Relaxed crystal structures

ZrSnSe4 (Imm2), relaxed in HSE06:
{"group": "Imm2", "cell": {"a": 3.805, "b": 5.629, "c": 15.894}, "sites": [["Zr", "2a", 0, 0, 0], ["Sn", "2a", 0, 0, 0.3274], ["Se", "2b", 0, 0.5, 0.3786], ["Se", "2b", 0, 0.5, 0.9478], ["Se", "4d", 0, 0.2925, 0.6028]]}

ZrSnSe4 (P2/m), relaxed in HSE06:
{"group": "P2/m", "cell": {"a": 6.68, "b": 3.795, "c": 6.896, "beta": 88.19}, "sites": [["Zr", "1a", 0, 0, 0], ["Sn", "1e", 0.5, 0.5, 0], ["Se", "2m", 0.3313, 0, 0.2259], ["Se", "2n", 0.8341, 0.5, 0.2285]]}

ZrSnSe4 (P-3m1), relaxed in HSE06:
{"group": "P-3m1", "cell": {"a": 3.812, "c": 13.696}, "sites": [["Zr", "1a", 0, 0, 0], ["Sn", "1b", 0, 0, 0.5], ["Se", "2d", "1/3", "2/3", 0.1134], ["Se", "2d", "1/3", "2/3", 0.6144]]}

Sn2Sb2Se5 (P-3m1), relaxed in HSE06:
{"group": "P-3m1", "cell": {"a": 4.118, "c": 17.443}, "sites": [["Sn", "2d", "1/3", "2/3", 0.1043], ["Sb", "2c", 0, 0, 0.3132], ["Se", "1a", 0, 0, 0], ["Se", "2d", "1/3", "2/3", 0.3971], ["Se", "2d", "1/3", "2/3", 0.794]]}

Sn2Sb2Se5 (Pnma), relaxed in HSE06:
{"group": "Pnma", "cell": {"a": 21.016, "b": 4.069, "c": 12.055}, "sites": [["Sn", "4c", 0.0863, 0.75, 1.0029], ["Sn", "4c", 0.0198, 0.25, 0.6954], ["Sb", "4c", 0.1842, 0.75, 0.6589], ["Sb", "4c", 0.1302, 0.25, 0.3651], ["Se", "4c", 0.9756, 0.75, 0.8748], ["Se", "4c", 0.1305, 0.25, 0.8029], ["Se", "4c", 0.0757, 0.75, 0.5554], ["Se", "4c", 0.2233, 0.25, 0.5064], ["Se", "4c", 0.1767, 0.75, 0.2456]]}

SnGeO4 (P21/c), relaxed in HSE06:
{"group": "P2_1/c", "cell": {"a": 6.068, "b": 4.614, "c": 5.464, "beta": 123.89}, "sites": [["Sn", "2a", 0, 0, 0], ["Ge", "2b", 0.5, 0, 0], ["O", "4e", 0.1665, 0.3283, 0.2981], ["O", "4e", 0.6378, 0.2932, 0.3082]]}
